Orthorhombic LuCoAl4 from first principles

LuCoAl4 was built from LaCoIn4 (Cmcm; itself a constructed crystal) by replacing In by Al, then replacing La by Lu.

Method
We optimised the atoms and lattice with plane-wave PBEsol in VASP, keeping the symmetry. For comparison we relaxed it with the machine-learned potential PET-OMat-S.

Computing times, on virtual CPUs of a shared Intel Xeon server
Method | k-points | One run
PBEsol (VASP) | 7×5×7 | not given
r2SCAN (VASP) | 7×5×7 | not given
PET-OMat-S | n/a | under 1 s on 1 CPU
PBEsol+DMFT (w2dynamics) | 10×6×10 | 15 min on 8 CPUs
One run is the wall time to compute the 12-atom cell from scratch, at fixed geometry with those k-points, plus any analysis of its bands, orbitals and charges, which differs between methods. DMFT's k-points and times are for primitive cells, which can have fewer atoms, and one run covers its bands and all the iterations of its loop.

The properties listed below are for a state with no moment on Co. The density of states is a broadened average over interpolated bands, and can be 20% or more from the value at the Fermi level itself.

Structure
The crystal is orthorhombic (Cmcm). Its primitive cell in fractional coordinates:
a, b, c = 3.989, 6.473, 7.848 Å; α, β, γ = 90°, 75.28°, 90°
Co 0.7263 0.75 0.5473
Co 0.2737 0.25 0.4527
Al 0 0.5 0
Al 0 0 0
Al 0.5756 0.75 0.8488
Al 0.4244 0.25 0.1512
Al 0.1887 0.552 0.6225
Al 0.8113 0.448 0.3775
Al 0.8113 0.052 0.3775
Al 0.1887 0.948 0.6225
Lu 0.378 0.75 0.244
Lu 0.622 0.25 0.756

Stability
At 0 K, PET-OMat-S finds no imaginary vibration in a supercell of 48 atoms.

Properties
Method | Formation energy (eV/atom) | Volume per atom (Å³) | Bulk modulus (GPa) | Density of states within 0.4 eV of E_F (states/eV per atom)
PBEsol | −0.492 | 16.33 | n/a | 0.38
PET-OMat-S | −0.474 | 16.82 | 96 | n/a

It has no band gap in PBEsol. Dynamical mean-field theory (PBEsol+DMFT in w2dynamics; U = 7.3 eV and J = 0.88 eV on Co d; no 4f states) describes the paramagnet at 600 K. Such results depend on U and J. The paramagnet is a Fermi liquid. It has a mass enhancement of 1.1 and no large unscreened d moment.